Relaxed structures from a DFT study of N in place of O at the 180° domain wall on (010) in polar orthorhombic (Pca21) Hf0.5Zr0.5O2

They can include metastable forms and reference structures, such as a clean host or a free molecule. Learned potentials proposed many of the starting structures, and made any amorphous part.

The defect with the wall at one place (Hf28NO111Zr28, charge -1), relaxed in r2SCAN+rVV10:
168
Lattice="5.0629 5.2509 0 -5.0629 5.2509 0 0.001 0.0001 35.2089" pbc="T T T"
O -1.28 1.375 0.232
O -3.828 6.501 0.235
O 1.235 6.501 0.235
O -1.28 6.625 0.231
Hf 0.016 2.802 1.153
Zr -2.517 5.074 1.157
Zr 2.546 5.074 1.157
Hf 0.016 8.053 1.152
O 1.894 3.27 2.115
O -0.627 4.556 2.143
O 1.894 8.521 2.115
O -0.627 9.807 2.143
O -0.612 1.932 2.887
O -3.156 5.897 2.911
O 1.907 5.897 2.911
O -0.612 7.183 2.887
Hf 0.038 0.171 3.858
Hf 0.038 5.423 3.858
Zr -2.493 7.704 3.852
Zr 2.57 7.704 3.851
O -1.221 3.859 4.818
O -3.767 4.012 4.816
O 1.296 4.012 4.816
O -1.221 9.11 4.818
O 1.297 1.387 5.237
O -1.22 6.484 5.234
O 3.843 6.484 5.234
O 1.297 6.638 5.237
Hf 0.037 2.797 6.19
Zr -2.494 5.079 6.197
Zr 2.569 5.079 6.197
Hf 0.037 8.048 6.19
O 1.904 3.273 7.141
O 1.904 8.524 7.141
O -0.614 4.558 7.166
O -0.614 9.808 7.165
O -0.629 1.933 7.909
O -3.17 5.896 7.937
O 1.893 5.896 7.937
O -0.629 7.184 7.909
Hf 0.013 0.179 8.896
Hf 0.013 5.43 8.896
Zr -2.52 7.701 8.891
Zr 2.543 7.701 8.891
O 1.232 3.878 9.818
O -1.283 4.002 9.82
O 3.78 4.002 9.82
O 1.232 9.129 9.818
O 1.263 1.373 10.264
O -1.252 6.508 10.266
O 3.81 6.508 10.267
O 1.263 6.624 10.264
Hf -0.03 2.805 11.21
Zr -2.559 5.076 11.217
Zr 2.504 5.076 11.217
Hf -0.03 8.056 11.209
O -1.908 3.271 12.149
O -1.907 8.522 12.149
O 0.615 4.561 12.177
O 0.615 9.812 12.177
O 0.609 1.929 12.917
O -1.909 5.906 12.94
O 3.153 5.905 12.942
O 0.61 7.179 12.916
Hf -0.046 0.171 13.916
Hf -0.046 5.424 13.914
Zr -2.578 7.711 13.911
Zr 2.484 7.71 13.911
O 1.203 3.857 14.859
O -1.313 4.024 14.855
O 3.749 4.023 14.857
O 1.203 9.104 14.858
O -1.298 1.397 15.266
O -3.844 6.481 15.261
O 1.218 6.48 15.263
O -1.297 6.649 15.262
Hf -0.045 2.798 16.251
Zr -2.573 5.086 16.261
Zr 2.487 5.087 16.263
Hf -0.042 8.044 16.257
O -1.883 3.292 17.202
O 0.639 4.544 17.232
O -1.881 8.545 17.201
O 0.641 9.795 17.225
O 0.649 1.911 17.916
O -1.859 5.933 17.94
O 0.655 7.162 17.929
O 3.193 5.927 17.954
Hf -0.036 0.164 18.948
Zr -2.568 7.714 18.949
Hf -0.035 5.415 18.963
Zr 2.506 7.72 18.961
O 1.221 3.852 19.903
O -1.324 4.049 19.886
O 3.764 4.021 19.89
O 1.207 9.094 19.895
O -1.285 1.39 20.308
O -3.828 6.46 20.255
O 1.234 6.48 20.299
O -1.289 6.655 20.298
Hf -0.019 2.777 21.332
Zr -2.58 5.099 21.306
Zr 2.505 5.077 21.295
Hf -0.02 8.039 21.294
O -1.89 3.285 22.227
O -1.835 8.551 22.242
O 0.662 4.57 22.262
O 0.662 9.759 22.27
N 0.685 1.896 22.988
O -1.792 5.897 22.994
O 3.166 5.89 23.033
O 0.683 7.168 22.987
Zr -2.6 7.674 23.925
Hf -0.002 0.205 23.966
Hf 0.011 5.425 23.988
Zr 2.543 7.707 23.97
O -1.254 4.005 24.947
O 1.257 3.877 24.971
O 3.799 4.015 24.981
O 1.266 9.112 24.95
O -1.277 1.388 25.377
O -3.818 6.475 25.427
O 1.252 6.496 25.364
O -1.271 6.617 25.364
Hf 0.001 2.789 26.303
Zr -2.532 5.074 26.309
Zr 2.532 5.075 26.302
Hf -0.021 8.049 26.283
O -1.844 3.285 27.302
O 0.667 4.531 27.333
O -1.852 8.538 27.315
O 0.674 9.774 27.337
O 0.642 1.921 28.049
O 0.647 7.165 28.028
O -1.875 5.905 28.067
O 3.194 5.905 28.064
Hf -0.028 0.164 29.003
Hf -0.028 5.419 29.002
Zr -2.562 7.704 29.001
Zr 2.499 7.702 28.99
O 1.234 3.853 29.999
O -1.283 4.014 29.992
O 3.781 4.016 29.997
O 1.234 9.1 29.999
O -1.302 1.391 30.406
O -3.847 6.474 30.407
O 1.215 6.477 30.401
O -1.3 6.642 30.408
Hf -0.035 2.792 31.339
Zr -2.564 5.078 31.345
Zr 2.497 5.081 31.346
Hf -0.033 8.044 31.342
O -1.898 3.275 32.319
O 0.618 4.551 32.343
O -1.898 8.527 32.32
O 0.62 9.8 32.345
O 0.62 1.933 33.084
O -1.901 5.892 33.112
O 3.162 5.892 33.113
O 0.623 7.183 33.084
Hf -0.023 0.176 34.047
Hf -0.024 5.427 34.047
Zr -2.554 7.698 34.039
Zr 2.51 7.698 34.04
O -1.248 3.881 34.995
O -3.796 3.995 34.997
O 1.267 3.995 34.997
O -1.249 9.132 34.995

The defect with the wall at one place (Hf28NO111Zr28, charge -1), relaxed in r2SCAN+rVV10:
168
Lattice="5.0629 5.2509 0 -5.0629 5.2509 0 0.001 0.0001 35.2089" pbc="T T T"
O -1.201 1.372 0.214
O -3.749 6.507 0.217
O 1.314 6.507 0.216
O -1.201 6.623 0.213
Hf 0.091 2.804 1.16
Zr -2.442 5.075 1.167
Zr 2.621 5.075 1.167
Hf 0.091 8.055 1.159
O -3.095 3.271 2.099
O 1.969 3.271 2.099
O -0.554 4.56 2.127
O -0.553 9.811 2.127
O -0.547 1.928 2.867
O -3.092 5.904 2.892
O 1.97 5.905 2.89
O -0.549 7.179 2.866
Hf 0.108 0.17 3.867
Hf 0.108 5.423 3.865
Zr -2.423 7.709 3.861
Zr 2.639 7.71 3.861
O -1.142 3.856 4.809
O -3.688 4.023 4.807
O 1.375 4.023 4.805
O -1.141 9.103 4.808
O -1.158 1.229 5.211
O -1.157 6.48 5.213
O -3.703 6.647 5.216
O 1.358 6.649 5.212
Hf 0.106 2.798 6.201
Zr -2.426 5.086 6.214
Zr 2.635 5.086 6.211
Hf 0.103 8.043 6.207
O -3.12 3.293 7.152
O 1.945 3.291 7.152
O -0.577 4.544 7.182
O -0.579 9.794 7.175
O -0.587 1.91 7.866
O -3.132 5.926 7.904
O 1.92 5.932 7.89
O -0.594 7.161 7.879
Hf 0.098 0.164 8.899
Hf 0.096 5.415 8.914
Zr -2.445 7.72 8.911
Zr 2.629 7.713 8.899
O -3.702 4.02 9.84
O 1.386 4.049 9.836
O -1.145 9.094 9.845
O -1.159 3.851 9.853
O -1.172 6.479 10.248
O 3.89 6.46 10.205
O 1.351 6.654 10.248
O -3.716 6.64 10.258
Zr -2.443 5.077 11.245
Hf 0.082 8.038 11.244
Hf 0.082 2.777 11.283
Zr 2.642 5.099 11.257
O -3.166 3.3 12.192
O 1.952 3.285 12.178
O -0.6 4.57 12.212
O -0.6 9.759 12.22
N -0.623 1.895 12.938
O 1.854 5.897 12.945
O -0.621 7.167 12.938
O -3.104 5.889 12.983
Hf 0.064 0.204 13.916
Hf 0.051 5.424 13.938
Zr -2.48 7.706 13.921
Zr 2.663 7.673 13.875
O -1.194 3.876 14.922
O -3.736 4.015 14.932
O 1.317 4.004 14.897
O -1.204 9.111 14.9
O -1.19 6.495 15.314
O -3.723 6.639 15.327
O 1.333 6.616 15.315
O 3.881 6.474 15.378
Hf 0.084 8.048 16.233
Hf 0.061 2.788 16.253
Zr -2.469 5.074 16.253
Zr 2.594 5.074 16.26
O -3.149 3.286 17.265
O 1.907 3.285 17.253
O -0.605 4.53 17.283
O -0.611 9.773 17.288
O -0.579 1.92 17.999
O -3.131 5.904 18.014
O 1.937 5.904 18.017
O -0.585 7.164 17.978
Zr -2.437 7.702 18.94
Hf 0.09 0.163 18.954
Hf 0.091 5.418 18.952
Zr 2.624 7.703 18.951
O -1.172 3.852 19.949
O -3.718 4.015 19.947
O 1.345 4.013 19.942
O -1.172 9.099 19.949
O -1.153 1.222 20.358
O -1.153 6.476 20.351
O -3.698 6.641 20.356
O 1.362 6.641 20.358
Hf 0.098 2.791 21.289
Zr -2.434 5.08 21.296
Zr 2.627 5.077 21.295
Hf 0.096 8.043 21.292
O -3.102 3.275 22.27
O 1.961 3.274 22.27
O -0.556 4.55 22.293
O -0.558 9.799 22.295
O -0.557 1.932 23.035
O -0.56 7.182 23.034
O -3.099 5.891 23.063
O 1.964 5.891 23.062
Hf 0.086 0.175 23.997
Hf 0.087 5.426 23.997
Zr -2.447 7.697 23.99
Zr 2.617 7.697 23.989
O 1.311 3.88 24.945
O -1.204 3.994 24.947
O 1.312 9.131 24.945
O -1.204 9.245 24.948
O -1.173 1.249 25.394
O -1.173 6.5 25.394
O -3.721 6.625 25.391
O 1.342 6.625 25.39
Hf 0.046 2.801 26.311
Zr -2.484 5.073 26.316
Zr 2.579 5.073 26.316
Hf 0.046 8.052 26.311
O -1.832 3.269 27.274
O -4.373 4.555 27.302
O 0.69 4.555 27.302
O -1.832 8.52 27.274
O 0.674 1.931 28.046
O 0.674 7.182 28.046
O -1.845 5.896 28.07
O 3.218 5.896 28.07
Hf 0.024 0.171 29.017
Hf 0.024 5.422 29.017
Zr -2.508 7.703 29.011
Zr 2.555 7.703 29.011
O 1.283 3.858 29.977
O -1.234 4.011 29.975
O 3.829 4.011 29.975
O 1.283 9.109 29.977
O -1.234 1.386 30.396
O -3.781 6.483 30.393
O 1.282 6.483 30.393
O -1.235 6.637 30.396
Hf 0.025 2.796 31.349
Hf 0.025 8.047 31.349
Zr -2.506 5.078 31.356
Zr 2.556 5.078 31.356
O -1.842 3.273 32.3
O -4.386 4.557 32.325
O 0.677 4.557 32.325
O -1.842 8.524 32.3
O 0.692 1.932 33.068
O -1.831 5.896 33.096
O 3.233 5.896 33.096
O 0.692 7.183 33.068
Hf 0.049 0.178 34.055
Hf 0.049 5.429 34.055
Zr -2.481 7.7 34.05
Zr 2.582 7.7 34.05
O -1.17 3.878 34.977
O -3.717 4.001 34.979
O 1.346 4.001 34.979
O -1.17 9.129 34.977

The defect with the wall at one place (Hf28NO111Zr28, charge -1), relaxed in r2SCAN+rVV10:
168
Lattice="5.0629 5.2509 0 -5.0629 5.2509 0 0.001 0.0001 35.2089" pbc="T T T"
O -1.275 1.374 0.224
O -3.823 6.504 0.227
O 1.24 6.504 0.227
O -1.275 6.625 0.224
Hf 0.019 2.804 1.157
Zr -2.514 5.075 1.163
Zr 2.549 5.075 1.163
Hf 0.019 8.055 1.157
O 1.899 3.27 2.107
O -0.623 4.56 2.135
O 1.899 8.521 2.107
O -0.623 9.811 2.135
O -0.614 1.931 2.879
O -3.158 5.901 2.904
O 1.905 5.901 2.904
O -0.613 7.182 2.879
Hf 0.037 0.173 3.864
Hf 0.037 5.423 3.864
Zr -2.494 7.706 3.858
Zr 2.569 7.706 3.858
O -1.217 3.86 4.81
O -3.764 4.015 4.808
O 1.299 4.014 4.808
O -1.217 9.111 4.81
O 1.292 1.388 5.229
O -1.224 6.487 5.226
O 3.839 6.487 5.226
O 1.293 6.639 5.229
Hf 0.038 2.8 6.195
Zr -2.494 5.081 6.203
Zr 2.569 5.08 6.203
Hf 0.038 8.051 6.194
O 1.905 3.274 7.134
O 1.906 8.524 7.133
O -0.613 4.562 7.157
O -0.613 9.813 7.158
O -0.634 1.933 7.902
O -3.174 5.9 7.929
O 1.888 5.901 7.929
O -0.634 7.184 7.9
Hf 0.01 0.18 8.902
Hf 0.01 5.432 8.9
Zr -2.523 7.705 8.898
Zr 2.539 7.704 8.897
O 1.228 3.881 9.811
O -1.289 4.007 9.812
O 3.775 4.007 9.814
O 1.227 9.128 9.81
O 1.258 1.374 10.256
O -1.257 6.513 10.257
O 3.805 6.513 10.261
O 1.258 6.623 10.258
Hf -0.033 2.809 11.213
Zr -2.56 5.078 11.223
Zr 2.501 5.079 11.225
Hf -0.03 8.055 11.22
O -1.911 3.272 12.142
O 3.155 3.274 12.141
O 0.614 4.565 12.174
O 0.615 9.816 12.167
O 0.61 1.932 12.905
O -1.896 5.916 12.926
O 3.158 5.91 12.94
O 0.617 7.182 12.916
Hf -0.043 0.169 13.913
Hf -0.041 5.42 13.928
Zr -2.574 7.71 13.914
Zr 2.5 7.716 13.925
O -1.326 4.041 14.843
O 3.762 4.013 14.847
O 1.219 3.86 14.859
O 1.206 9.102 14.852
O -3.83 6.465 15.223
O -1.287 1.384 15.276
O 1.232 6.485 15.265
O -1.291 6.649 15.266
Hf -0.021 2.778 16.293
Zr -2.58 5.097 16.266
Zr 2.503 5.076 16.255
Hf -0.022 8.04 16.253
O -1.896 3.284 17.185
O 0.656 4.572 17.219
O -1.84 8.549 17.2
O 0.657 9.761 17.228
N 0.677 1.9 17.952
O -1.799 5.894 17.958
O 3.16 5.887 17.995
O 0.676 7.17 17.95
Hf -0.004 0.204 18.927
Hf 0.009 5.425 18.948
Zr -2.603 7.673 18.886
Zr 2.541 7.705 18.931
O 1.256 3.877 19.932
O -1.255 4.003 19.907
O 3.798 4.014 19.942
O 1.265 9.111 19.911
O -1.278 1.387 20.338
O 1.251 6.495 20.324
O -1.271 6.616 20.325
O -3.819 6.474 20.388
Hf -0.021 8.048 21.243
Hf 0.001 2.787 21.263
Zr -2.532 5.074 21.27
Zr 2.531 5.074 21.263
O -1.84 3.287 22.265
O 0.672 4.527 22.296
O -1.847 8.539 22.278
O 0.678 9.77 22.3
O 0.644 1.918 23.007
O -1.872 5.905 23.026
O 3.197 5.905 23.023
O 0.65 7.162 22.986
Hf -0.028 0.162 23.963
Hf -0.029 5.417 23.962
Zr -2.562 7.705 23.961
Zr 2.498 7.703 23.95
O 1.235 3.847 24.966
O -1.282 4.019 24.96
O 3.781 4.02 24.965
O 1.235 9.094 24.966
O -1.302 1.398 25.363
O -3.848 6.465 25.364
O 1.215 6.468 25.358
O -1.3 6.649 25.364
Hf -0.031 2.787 26.304
Zr -2.56 5.081 26.31
Zr 2.501 5.084 26.311
Hf -0.029 8.039 26.306
O -1.864 3.292 27.306
O 0.654 4.53 27.331
O -1.865 8.544 27.306
O 0.656 9.78 27.333
O 0.643 1.912 28.026
O 0.645 7.161 28.026
O -1.877 5.912 28.052
O 3.186 5.912 28.053
Hf -0.037 0.165 29.009
Hf -0.038 5.416 29.009
Zr -2.57 7.706 29.001
Zr 2.494 7.706 29.002
O 1.221 3.85 29.992
O -1.295 4.018 29.989
O 3.768 4.018 29.989
O 1.222 9.101 29.992
O -1.305 1.392 30.398
O -3.852 6.476 30.396
O 1.211 6.476 30.396
O -1.305 6.643 30.397
Hf -0.042 2.794 31.347
Hf -0.042 8.045 31.346
Zr -2.573 5.08 31.352
Zr 2.49 5.08 31.352
O -1.905 3.275 32.312
O 3.158 3.275 32.312
O 0.613 4.553 32.337
O 0.613 9.804 32.337
O 0.623 1.931 33.077
O -1.899 5.895 33.105
O 3.163 5.895 33.105
O 0.623 7.182 33.076
Zr -2.552 7.7 34.047
Zr 2.511 7.7 34.047
Hf -0.022 0.177 34.052
Hf -0.022 5.428 34.052
O -1.244 3.88 34.987
O -3.791 3.998 34.99
O 1.272 3.998 34.99
O -1.244 9.131 34.987

The defect with the wall at one place (Hf28NO111Zr28, charge -1), relaxed in r2SCAN+rVV10:
168
Lattice="5.0629 5.2509 0 -5.0629 5.2509 0 0.001 0.0001 35.2089" pbc="T T T"
O -1.271 1.373 0.224
O -3.818 6.503 0.227
O 1.244 6.503 0.227
O -1.271 6.623 0.224
Hf 0.024 2.802 1.157
Zr -2.509 5.074 1.163
Zr 2.554 5.074 1.163
Hf 0.024 8.053 1.157
O 1.902 3.27 2.11
O -0.62 4.556 2.138
O 1.902 8.521 2.11
O -0.62 9.807 2.138
O -0.608 1.928 2.877
O -3.152 5.9 2.902
O 1.911 5.9 2.902
O -0.607 7.179 2.877
Hf 0.049 0.169 3.863
Hf 0.049 5.42 3.863
Zr -2.483 7.706 3.857
Zr 2.58 7.706 3.857
O -1.205 3.853 4.818
O -3.751 4.018 4.816
O 1.311 4.018 4.816
O -1.205 9.104 4.818
O 1.304 1.394 5.225
O -1.212 6.478 5.223
O 3.851 6.478 5.223
O 1.304 6.644 5.225
Hf 0.047 2.793 6.2
Zr -2.485 5.082 6.208
Zr 2.579 5.082 6.208
Hf 0.047 8.044 6.2
O 1.889 3.287 7.159
O -0.631 4.541 7.185
O 1.889 8.538 7.159
O -0.631 9.792 7.185
O -0.64 1.909 7.884
O -3.183 5.919 7.91
O 1.88 5.919 7.91
O -0.639 7.16 7.884
Hf 0.041 0.167 8.905
Hf 0.042 5.418 8.904
Zr -2.489 7.711 8.9
Zr 2.574 7.71 8.899
O -1.204 3.85 9.845
O -3.751 4.022 9.845
O 1.311 4.024 9.844
O -1.205 9.102 9.847
O 1.297 1.393 10.252
O -1.219 6.482 10.252
O 3.844 6.482 10.253
O 1.297 6.643 10.254
Hf 0.047 2.8 11.241
Zr -2.483 5.08 11.248
Hf 0.047 8.049 11.243
Zr 2.576 5.083 11.252
O -3.151 3.272 12.171
O 1.911 3.274 12.167
O -0.602 4.564 12.191
O -0.609 9.812 12.191
O -0.637 1.932 12.935
O -3.18 5.906 12.949
O -0.636 7.176 12.934
O 1.891 5.904 12.965
Hf 0.01 0.182 13.942
Zr -2.522 7.706 13.939
Zr 2.55 7.712 13.948
Hf 0.012 5.427 13.953
O -1.304 4.029 14.836
O 3.783 4.001 14.845
O 1.226 9.131 14.843
O 1.239 3.883 14.852
O 1.26 1.363 15.267
O -1.256 6.522 15.303
O 3.806 6.506 15.305
O 1.264 6.625 15.296
Hf -0.018 2.786 16.3
Zr -2.567 5.09 16.261
Zr 2.507 5.068 16.257
Hf -0.016 8.057 16.257
O -1.934 3.265 17.159
O 0.619 4.6 17.195
O -1.878 8.529 17.179
O 0.626 9.791 17.21
N 0.622 1.937 17.995
O -1.85 5.878 17.987
O 3.121 5.872 18.018
O 0.635 7.192 17.975
Hf -0.017 0.211 18.933
Hf -0.006 5.433 18.949
Zr -2.618 7.675 18.895
Zr 2.534 7.703 18.934
O 1.247 3.89 19.93
O -1.264 3.998 19.904
O 3.787 4.007 19.936
O 1.258 9.119 19.907
O -1.286 1.382 20.349
O 1.245 6.502 20.328
O -1.277 6.614 20.332
O -3.823 6.48 20.397
Hf -0.026 8.05 21.242
Hf -0.006 2.79 21.262
Zr -2.538 5.074 21.27
Zr 2.524 5.076 21.263
O -1.849 3.287 22.264
O 0.661 4.53 22.294
O -1.857 8.54 22.276
O 0.668 9.773 22.297
O 0.634 1.922 23.009
O -1.882 5.905 23.028
O 3.186 5.904 23.027
O 0.641 7.165 22.987
Hf -0.034 0.164 23.963
Hf -0.035 5.42 23.963
Zr -2.568 7.705 23.961
Zr 2.493 7.703 23.951
O 1.23 3.849 24.965
O -1.287 4.019 24.96
O 3.777 4.02 24.964
O 1.23 9.097 24.965
O -1.306 1.399 25.364
O -3.852 6.467 25.364
O 1.211 6.47 25.358
O -1.304 6.65 25.364
Hf -0.034 2.788 26.303
Zr -2.564 5.082 26.309
Zr 2.498 5.085 26.31
Hf -0.032 8.04 26.306
O -1.868 3.292 27.305
O 0.651 4.531 27.33
O -1.868 8.544 27.305
O 0.653 9.781 27.332
O 0.641 1.913 28.026
O 0.643 7.163 28.026
O -1.879 5.912 28.052
O 3.184 5.912 28.053
Hf -0.038 0.166 29.009
Hf -0.039 5.417 29.009
Zr -2.571 7.706 29.001
Zr 2.493 7.706 29.002
O 1.221 3.85 29.991
O -1.295 4.018 29.989
O 3.768 4.018 29.989
O 1.222 9.101 29.992
O -1.305 1.392 30.398
O -3.852 6.476 30.395
O 1.211 6.476 30.395
O -1.305 6.643 30.397
Hf -0.041 2.793 31.347
Hf -0.041 8.044 31.346
Zr -2.573 5.08 31.352
Zr 2.49 5.08 31.352
O -1.903 3.275 32.312
O 0.616 4.552 32.337
O -1.903 8.526 32.312
O 0.616 9.803 32.337
O 0.626 1.931 33.076
O -1.896 5.894 33.104
O 3.167 5.894 33.104
O 0.626 7.182 33.076
Zr -2.548 7.699 34.046
Zr 2.515 7.699 34.046
Hf -0.018 0.176 34.052
Hf -0.018 5.427 34.052
O -1.239 3.879 34.987
O -3.787 3.997 34.99
O 1.276 3.997 34.99
O -1.239 9.13 34.987

The defect with the wall at one place (Hf28NO111Zr28, charge -1), relaxed in r2SCAN+rVV10:
168
Lattice="5.0629 5.2509 0 -5.0629 5.2509 0 0.001 0.0001 35.2089" pbc="T T T"
O -1.218 1.374 0.22
O -3.765 6.504 0.223
O 1.297 6.504 0.223
O -1.218 6.624 0.22
Hf 0.078 2.803 1.153
Zr -2.455 5.075 1.159
Zr 2.607 5.075 1.159
Hf 0.078 8.054 1.153
O -3.106 3.271 2.105
O 1.957 3.271 2.106
O -0.565 4.558 2.134
O -0.565 9.809 2.134
O -0.551 1.929 2.873
O -3.095 5.902 2.897
O 1.968 5.902 2.897
O -0.551 7.18 2.873
Hf 0.106 0.171 3.859
Hf 0.106 5.421 3.859
Zr -2.425 7.708 3.853
Zr 2.638 7.708 3.853
O -1.146 3.854 4.814
O -3.693 4.02 4.812
O 1.37 4.021 4.812
O -1.146 9.105 4.814
O -1.154 1.228 5.218
O -1.154 6.479 5.218
O -3.7 6.647 5.22
O 1.363 6.647 5.22
Hf 0.106 2.795 6.195
Zr -2.425 5.085 6.203
Zr 2.638 5.084 6.204
Hf 0.106 8.046 6.195
O -3.116 3.291 7.157
O 1.947 3.291 7.157
O -0.573 4.541 7.183
O -0.573 9.792 7.183
O -0.579 1.91 7.878
O -3.122 5.922 7.904
O 1.941 5.923 7.903
O -0.58 7.16 7.877
Hf 0.107 0.166 8.9
Hf 0.107 5.419 8.898
Zr -2.423 7.714 8.894
Zr 2.64 7.715 8.895
O -1.137 3.849 9.849
O -3.683 4.031 9.847
O 1.379 4.031 9.846
O -1.136 9.097 9.848
O -1.154 1.226 10.242
O -1.153 6.476 10.244
O -3.699 6.652 10.246
O 1.362 6.653 10.243
Hf 0.113 2.798 11.239
Zr 2.642 5.086 11.249
Hf 0.11 8.043 11.244
Zr -2.42 5.087 11.251
O -3.112 3.292 12.188
O 1.953 3.29 12.188
O -0.571 4.544 12.219
O -0.571 9.796 12.211
O -0.582 1.909 12.903
O -3.128 5.928 12.94
O 1.927 5.933 12.928
O -0.589 7.16 12.914
Hf 0.104 0.166 13.937
Zr -2.438 7.718 13.947
Zr 2.636 7.713 13.936
Hf 0.102 5.415 13.951
O -1.151 3.855 14.884
O -3.694 4.016 14.87
O 1.392 4.042 14.867
O -1.138 9.099 14.873
O -1.162 1.218 15.251
O -1.162 6.487 15.287
O -3.706 6.632 15.299
O 1.361 6.645 15.288
Hf 0.097 2.781 16.321
Zr -2.428 5.072 16.278
Zr 2.654 5.091 16.284
Hf 0.098 8.045 16.275
O -3.123 3.281 17.204
O 1.996 3.268 17.192
O -0.553 4.591 17.22
O -0.554 9.784 17.225
N -0.579 1.925 18.006
O -3.065 5.871 18.037
O 1.9 5.879 18
O -0.582 7.187 17.99
Hf 0.071 0.216 18.948
Zr 2.657 7.664 18.917
Hf 0.059 5.436 18.969
Zr -2.476 7.699 18.955
O 1.299 3.881 19.904
O -1.209 4.009 19.929
O 3.842 3.994 19.895
O 1.321 9.12 19.929
O 1.325 6.596 20.35
O -1.191 1.236 20.429
O -1.195 6.517 20.356
O -3.729 6.619 20.369
Hf 0.05 8.054 21.244
Hf 0.029 2.797 21.26
Zr -2.504 5.066 21.265
Zr 2.566 5.066 21.276
O -1.831 8.522 22.244
O -1.834 3.275 22.258
O -4.38 4.544 22.283
O 0.683 4.541 22.279
O 0.656 1.93 23.016
O -1.861 5.893 23.041
O 0.663 7.18 23.006
O 3.191 5.883 23.061
Hf 0.002 0.169 23.969
Hf 0.003 5.423 23.963
Zr -2.527 7.7 23.953
Zr 2.534 7.699 23.959
O 1.272 3.853 24.957
O -1.244 4.014 24.958
O 3.819 4.011 24.958
O 1.271 9.104 24.96
O -1.261 1.394 25.373
O -3.807 6.473 25.364
O 1.252 6.474 25.364
O -1.262 6.646 25.365
Hf 0.012 2.791 26.302
Zr -2.521 5.082 26.307
Zr 2.541 5.082 26.307
Hf 0.01 8.04 26.303
O -1.826 3.293 27.302
O 0.694 4.532 27.327
O -1.827 8.543 27.301
O 0.693 9.783 27.327
O 0.684 1.915 28.026
O 0.684 7.166 28.027
O -1.836 5.911 28.051
O 3.225 5.909 28.052
Hf 0.007 0.167 29.007
Hf 0.007 5.418 29.007
Zr -2.525 7.706 28.999
Zr 2.538 7.706 28.999
O 1.268 3.851 29.988
O -1.248 4.018 29.986
O 3.815 4.018 29.986
O 1.269 9.102 29.988
O -1.258 1.392 30.395
O -3.805 6.477 30.393
O 1.258 6.477 30.393
O -1.258 6.643 30.395
Hf 0.007 2.794 31.343
Zr -2.525 5.08 31.349
Zr 2.538 5.08 31.349
Hf 0.007 8.045 31.343
O -1.854 3.276 32.309
O 0.664 4.552 32.333
O -1.854 8.526 32.309
O 0.664 9.803 32.333
O 0.676 1.932 33.073
O -1.846 5.894 33.101
O 3.217 5.895 33.101
O 0.676 7.183 33.073
Hf 0.033 0.177 34.049
Hf 0.033 5.428 34.049
Zr -2.496 7.699 34.043
Zr 2.567 7.699 34.043
O -1.187 3.879 34.984
O -3.734 3.998 34.986
O 1.329 3.998 34.986
O -1.187 9.13 34.984
